Relaxed structures: Fd-3m Si(100) on R-3m CaCN2(01-12)

4 cells of Si(100) on 3 of CaCN2(01-12), with [001] along [01-1-1]; the film is strained by +1.3% and −1.0% in the plane and −0.1% along its normal. The learned potential PET-MAD placed the film on the substrate, for up to three pairs of terminations. DFT then relaxed up to 6 Å on each side of the interface, with the rest of the substrate held and the rest of the film rigid, and the same atoms of each slab alone.

The interface (C21Ca21H8N42Si68), relaxed in r2SCAN+rVV10:
160
Lattice="0 5.3789 0 -11.0007 0 0 0 0 57.6" pbc="T T F"
N -9.166 1.681 7.08
N -5.499 1.681 7.08
N -1.832 1.681 7.08
C -9.165 0.521 7.444
C -5.498 0.521 7.444
C -1.831 0.521 7.444
Ca -10.997 3.148 7.522
Ca -7.33 3.148 7.522
Ca -3.663 3.148 7.522
N -9.164 4.724 7.835
N -5.497 4.724 7.835
N -1.83 4.724 7.835
N -7.334 2.965 9.922
N -3.667 2.965 9.922
N 0 2.965 9.922
Ca -9.166 4.524 10.341
Ca -5.499 4.524 10.341
Ca -1.832 4.524 10.341
C -7.334 1.831 10.382
C -3.667 1.831 10.382
C 0 1.831 10.382
N -7.333 0.696 10.844
N -3.666 0.696 10.844
N 0.001 0.696 10.844
N -9.167 4.2 12.802
N -5.5 4.2 12.802
N -1.833 4.2 12.802
Ca -7.334 0.379 13.286
Ca -3.667 0.379 13.286
Ca 0 0.379 13.286
C -9.167 3.069 13.286
C -5.5 3.069 13.286
C -1.833 3.069 13.286
N -9.167 1.938 13.77
N -5.5 1.938 13.77
N -1.833 1.938 13.77
N -7.334 0.071 15.721
N -3.667 0.071 15.721
N 0 0.071 15.721
Ca -9.167 1.629 16.205
Ca -5.5 1.629 16.205
Ca -1.833 1.629 16.205
C -7.334 4.319 16.205
C -3.667 4.319 16.205
C 0 4.319 16.205
N -7.334 3.188 16.689
N -3.667 3.188 16.689
N 0 3.188 16.689
N -9.167 1.321 18.64
N -5.5 1.321 18.64
N -1.833 1.321 18.64
C -9.167 0.19 19.125
C -5.5 0.19 19.125
C -1.833 0.19 19.125
Ca -7.334 2.879 19.125
Ca -3.667 2.879 19.125
Ca 0 2.879 19.125
N -9.167 4.438 19.609
N -5.5 4.438 19.609
N -1.833 4.438 19.609
N -0.014 2.585 21.537
N -7.322 2.592 21.56
N -3.67 2.554 21.588
Ca -9.178 4.208 21.989
Ca -1.832 4.159 22.038
C -7.291 1.465 22.051
C -3.671 1.461 22.148
C -0.049 1.471 22.056
Ca -5.499 4.139 22.081
N -7.259 0.337 22.536
N -0.084 0.354 22.566
N -3.673 0.364 22.711
N -9.221 3.795 24.245
N -1.775 3.707 24.405
C -9.218 2.626 24.635
N -5.486 3.785 24.564
N -9.214 1.481 25.034
C -1.644 2.688 25.035
Ca -10.887 5.284 25.037
Ca -7.472 5.336 25.002
Ca -3.664 0.062 25.155
C -5.667 2.778 25.216
N -1.524 1.657 25.744
N -5.858 1.74 25.89
Si -8.341 3.84 27.441
Si -6.586 2.129 27.64
Si -1.359 2.171 27.604
Si -3.028 3.924 27.572
Si -10.244 2.968 28.615
Si -7.502 0.22 28.765
Si -2.062 0.262 28.853
Si -4.749 2.988 28.874
Si -8.95 1.574 30.075
Si -0.54 4.345 30.106
Si -3.44 1.579 30.223
Si -6.091 4.38 30.197
Si -7.523 2.951 31.448
Si -10.227 0.265 31.535
Si -1.976 2.975 31.463
Si -4.748 0.261 31.597
Si -6.117 1.613 32.87
Si -0.616 1.613 32.87
Si -8.867 4.302 32.87
Si -3.367 4.302 32.87
Si -7.492 0.268 34.227
Si -1.992 0.268 34.227
Si -10.242 2.958 34.227
Si -4.742 2.958 34.227
Si -8.867 1.613 35.583
Si -3.367 1.613 35.583
Si -6.117 4.302 35.583
Si -0.616 4.302 35.583
Si -10.242 0.268 36.94
Si -4.742 0.268 36.94
Si -7.492 2.958 36.94
Si -1.992 2.958 36.94
Si -6.117 1.613 38.297
Si -0.616 1.613 38.297
Si -8.867 4.302 38.297
Si -3.367 4.302 38.297
Si -7.492 0.268 39.654
Si -1.992 0.268 39.654
Si -10.242 2.958 39.654
Si -4.742 2.958 39.654
Si -8.867 1.613 41.011
Si -3.367 1.613 41.011
Si -6.117 4.302 41.011
Si -0.616 4.302 41.011
Si -10.242 0.268 42.368
Si -4.742 0.268 42.368
Si -7.492 2.958 42.368
Si -1.992 2.958 42.368
Si -6.117 1.613 43.725
Si -0.616 1.613 43.725
Si -8.867 4.302 43.725
Si -3.367 4.302 43.725
Si -7.492 0.27 45.077
Si -1.991 0.27 45.077
Si -10.242 2.959 45.077
Si -4.742 2.959 45.077
Si -8.882 1.599 46.433
Si -3.382 1.599 46.433
Si -6.132 4.289 46.433
Si -0.632 4.289 46.433
Si -10.263 0.257 47.786
Si -4.763 0.257 47.786
Si -7.513 2.947 47.786
Si -2.013 2.947 47.786
Si -5.913 1.831 49.076
Si -0.413 1.831 49.076
Si -8.664 4.521 49.076
Si -3.163 4.521 49.076
H -7.646 0.196 49.311
H -2.146 0.196 49.311
H -10.397 2.885 49.311
H -4.896 2.885 49.311
H -6.299 1.409 50.446
H -0.799 1.409 50.446
H -9.049 4.098 50.446
H -3.549 4.098 50.446

The strained slab of Fd-3m Si(100) alone (H8Si68), relaxed in r2SCAN+rVV10:
76
Lattice="0 5.3789 0 -11.0007 0 0 0 0 35.84" pbc="T T F"
Si -8.404 3.902 6.205
Si -2.904 3.901 6.199
Si -6.811 2.352 6.864
Si -1.313 2.351 6.864
Si -7.547 0.242 7.6
Si -2.047 0.239 7.599
Si -10.171 3.041 7.56
Si -4.669 3.042 7.562
Si -8.963 1.574 8.978
Si -3.461 1.573 8.979
Si -6.071 4.385 8.973
Si -0.571 4.385 8.974
Si -7.508 2.97 10.283
Si -2.009 2.97 10.283
Si -10.257 0.279 10.415
Si -4.756 0.279 10.415
Si -6.13 1.628 11.707
Si -0.63 1.628 11.707
Si -8.88 4.318 11.707
Si -3.38 4.318 11.707
Si -7.505 0.284 13.064
Si -2.005 0.284 13.064
Si -10.255 2.973 13.064
Si -4.755 2.973 13.064
Si -8.88 1.628 14.421
Si -3.38 1.628 14.421
Si -6.13 4.318 14.421
Si -0.63 4.318 14.421
Si -10.255 0.284 15.778
Si -4.755 0.284 15.778
Si -7.505 2.973 15.778
Si -2.005 2.973 15.778
Si -6.13 1.628 17.135
Si -0.63 1.628 17.135
Si -8.88 4.318 17.135
Si -3.38 4.318 17.135
Si -7.505 0.284 18.492
Si -2.005 0.284 18.492
Si -10.255 2.973 18.492
Si -4.755 2.973 18.492
Si -8.88 1.628 19.849
Si -3.38 1.628 19.849
Si -6.13 4.318 19.849
Si -0.63 4.318 19.849
Si -10.255 0.284 21.206
Si -4.755 0.284 21.206
Si -7.505 2.973 21.206
Si -2.005 2.973 21.206
Si -6.13 1.628 22.562
Si -0.63 1.628 22.562
Si -8.88 4.318 22.562
Si -3.38 4.318 22.562
Si -7.505 0.285 23.914
Si -2.005 0.285 23.914
Si -10.255 2.975 23.914
Si -4.755 2.975 23.914
Si -8.896 1.615 25.27
Si -3.395 1.615 25.27
Si -6.146 4.304 25.27
Si -0.645 4.304 25.27
Si -10.276 0.273 26.623
Si -4.776 0.273 26.623
Si -7.526 2.962 26.623
Si -2.026 2.962 26.623
Si -5.927 1.847 27.914
Si -0.426 1.847 27.914
Si -8.677 4.536 27.914
Si -3.177 4.536 27.914
H -7.66 0.211 28.148
H -2.16 0.211 28.148
H -10.41 2.9 28.148
H -4.91 2.9 28.148
H -6.312 1.424 29.284
H -0.812 1.424 29.284
H -9.063 4.114 29.284
H -3.562 4.114 29.284
